Relaxed crystal structures

Sn3Ge5 (I4/mmm), relaxed in r2SCAN:
{"group": "I4/mmm", "cell": {"a": 5.656, "c": 11.307}, "sites": [["Sn", "2a", 0, 0, 0], ["Sn", "4d", 0, 0.5, 0.25], ["Ge", "2b", 0, 0, 0.5], ["Ge", "4c", 0, 0.5, 0], ["Ge", "4e", 0, 0, 0.2659]]}

Sn3Ge5 (I-42m), relaxed in r2SCAN:
{"group": "I-42m", "cell": {"a": 6.022, "c": 12.008}, "sites": [["Ge", "2a", 0, 0, 0], ["Sn", "2b", 0, 0, 0.5], ["Sn", "4d", 0, 0.5, 0.25], ["Ge", "8i", 0.2371, 0.2371, 0.1204]]}

Sn3Ge5 (P-3), relaxed in r2SCAN:
{"group": "P-3", "cell": {"a": 8.082, "c": 38.597}, "sites": [["Ge", "2d", "1/3", "2/3", 0.0102], ["Ge", "6g", 0.8319, 0.6671, 0.0105], ["Ge", "2d", "1/3", "2/3", 0.074], ["Ge", "6g", 0.8312, 0.6673, 0.0744], ["Ge", "2c", 0, 0, 0.0959], ["Ge", "6g", 0.503, 0, 0.0951], ["Ge", "2c", 0, 0, 0.16], ["Ge", "6g", 0.5058, -0.0008, 0.1588], ["Ge", "2d", "2/3", "1/3", 0.1798], ["Ge", "6g", 0.1591, 0.3347, 0.1805], ["Ge", "2d", "2/3", "1/3", 0.2433], ["Ge", "6g", 0.1589, 0.3614, 0.2439], ["Ge", "2d", "1/3", "2/3", 0.2759], ["Sn", "6g", 0.8619, 0.6725, 0.2694], ["Sn", "6g", 0.9899, 0.6635, 0.3395], ["Sn", "6g", 0.3303, -0.0055, 0.3648], ["Sn", "6g", 0.3309, -0.0084, 0.4388], ["Sn", "2c", 0, 0, 0.4629], ["Sn", "2d", "1/3", "2/3", 0.4663], ["Sn", "2d", "2/3", "1/3", 0.4601]]}

Sn3Ge5 (P-1), relaxed in r2SCAN:
{"group": "P-1", "cell": {"a": 8.516, "b": 8.509, "c": 7.366, "alpha": 90.03, "beta": 125.24, "gamma": 90.01}, "sites": [["Ge", "2i", 0.7979, 0.8758, 0.6149], ["Sn", "2i", 0.8002, 0.3755, 0.6171], ["Sn", "2i", 0.8159, 0.121, 0.1285], ["Sn", "2i", 0.7951, 0.6291, 0.1107], ["Ge", "2i", 0.3218, 0.887, 0.6248], ["Ge", "2i", 0.322, 0.362, 0.6262], ["Ge", "2i", 0.3225, 0.1209, 0.1479], ["Ge", "2i", 0.326, 0.6292, 0.1304]]}

Sn3Ge5 (P21/m), relaxed in r2SCAN:
{"group": "P2_1/m", "cell": {"a": 8.511, "b": 4.254, "c": 12.06, "beta": 89.94}, "sites": [["Ge", "2e", 0.7403, 0.75, 0.0581], ["Ge", "2e", 0.2594, 0.75, 0.055], ["Sn", "2e", 0.4941, 0.25, 0.3015], ["Ge", "2e", 0.0054, 0.25, 0.3115], ["Sn", "2e", 0.2422, 0.75, 0.5568], ["Ge", "2e", 0.7591, 0.75, 0.5725], ["Sn", "2e", 0.9988, 0.25, 0.8179], ["Ge", "2e", 0.5019, 0.25, 0.8277]]}

Sn3Ge5 (Ama2), relaxed in r2SCAN:
{"group": "Ama2", "cell": {"a": 8.513, "b": 8.519, "c": 12.02}, "sites": [["Ge", "4a", 0, 0, 0.259], ["Sn", "4a", 0, 0, 0.7492], ["Sn", "4b", 0.25, 0.9878, 0.1295], ["Ge", "4b", 0.25, 0.5125, 0.1198], ["Sn", "4b", 0.25, 0.2584, -0.0039], ["Ge", "4b", 0.25, 0.7411, 0.9954], ["Ge", "8c", 0.0121, 0.2406, 0.3749]]}

Sn3Ge5 (Pmn21), relaxed in r2SCAN:
{"group": "Pmn2_1", "cell": {"a": 8.473, "b": 7.336, "c": 6.993}, "sites": [["Ge", "2a", 0, 0.8314, 0], ["Sn", "2a", 0, 0.1609, 0.5002], ["Sn", "4b", 0.2488, 0.3305, 0.0009], ["Ge", "2a", 0, 0.8282, 0.3548], ["Ge", "2a", 0, 0.1473, 0.8808], ["Ge", "4b", 0.2619, 0.3272, 0.381]]}

Sn3Ge5 (Aem2), relaxed in r2SCAN:
{"group": "Aem2", "cell": {"a": 17.031, "b": 8.511, "c": 12.022}, "sites": [["Sn", "4a", 0, 0, 0], ["Sn", "4c", 0.1264, 0.25, 0.2477], ["Sn", "4c", 0.2444, 0.25, 0.6119], ["Sn", "4c", 0.4971, 0.25, 0.1085], ["Sn", "8d", 0.3704, 0, 0.3591], ["Ge", "4b", 0.5, 0, 0.4803], ["Ge", "4c", 0.0052, 0.25, 0.6304], ["Ge", "4c", 0.1228, 0.25, 0.7507], ["Ge", "4c", 0.2487, 0.25, 0.1092], ["Ge", "4c", 0.3667, 0.25, 0.2289], ["Ge", "4c", 0.3743, 0.25, 0.7315], ["Ge", "8d", 0.1267, 0.0124, 0.8706], ["Ge", "8d", 0.2446, 0.012, 0.9896]]}
